Sr2Y2NaAgSe6 (Amm2)

Sr2Y2NaAgSe6 was built from SrYAgSe3 (Cmcm; itself a constructed crystal) by replacing 50% of the Ag by Au in an ordered pattern, then replacing Au by Na.

Our DFT code relaxed the cell in HSE06, with our DFT code's soft PAW datasets, plane waves to 420 eV, Gaussian smearing of 0.02 eV, and energies, forces and stresses corrected to twice the k-points along each axis by r2SCAN's change. That geometry also served for r2SCAN+SOC (our DFT code). A copy was also relaxed with r2SCAN (our DFT code).

Computing times, on virtual CPUs of a shared AMD EPYC server
Method | k-points | One run
HSE06 (our DFT code) | 5×5×2 | 78 s on 4 CPUs
r2SCAN (our DFT code) | 6×6×2 | 2.3 min on 1 CPU
r2SCAN+SOC (our DFT code) | 6×6×2 | 1.8 min on 4 CPUs
MVS (VASP) | 6×6×2 | not given
r2SCAN0 (VASP) | 4×4×1 | not given
One run is the wall time to compute the 12-atom cell from scratch, at fixed geometry with those k-points, plus any analysis of its bands, orbitals and charges, which differs between methods. Semilocal runs correct the energies, forces and stresses of HSE06 (our DFT code) for a coarse k-mesh, and a single run's time leaves them out.

The HSE06 k-mesh is coarse, which can put its gap about 0.05 eV off.

data_Sr2Y2NaAgSe6
_symmetry_space_group_name_H-M 'Amm2'
_symmetry_Int_Tables_number 38
_cell_length_a 10.767
_cell_length_b 4.227
_cell_length_c 13.859
_cell_angle_alpha 90
_cell_angle_beta 90
_cell_angle_gamma 90
loop_
_atom_site_label
_atom_site_fract_x
_atom_site_fract_y
_atom_site_fract_z
Se1 0.5 0 0.0913
Se2 0 0 0.9103
Se3 0.3027 0 0.3612
Se4 0.1935 0 0.6374
Sr1 0.5 0 0.7527
Sr2 0 0 0.2465
Y1 0.2437 0 0.999
Na1 0.5 0 0.4784
Ag1 0 0 0.5254

At 0 K, HSE06 finds no imaginary vibration at the zone centre, though PBEsol in our DFT code finds almost no stiffness against one strain.

Property | HSE06 | r2SCAN | r2SCAN+SOC
Band gap (eV) | 2.34 | 1.91 | 1.85
Formation energy (eV/atom) | −1.773 | −1.836 | n/a
Volume per atom (Å³) | 26.28 | 26.30 | n/a
Harmonic-mean electron mass (m_e) | n/a | 0.611 | 0.609
Harmonic-mean hole mass (m_e) | n/a | 0.56 | 0.51

In HSE06 the gap is indirect. r2SCAN0 typically makes a semiconductor's gap 0.7 eV too wide. The hybrid r2SCAN0 in the program VASP disagrees on the band gap, giving 3.30 eV.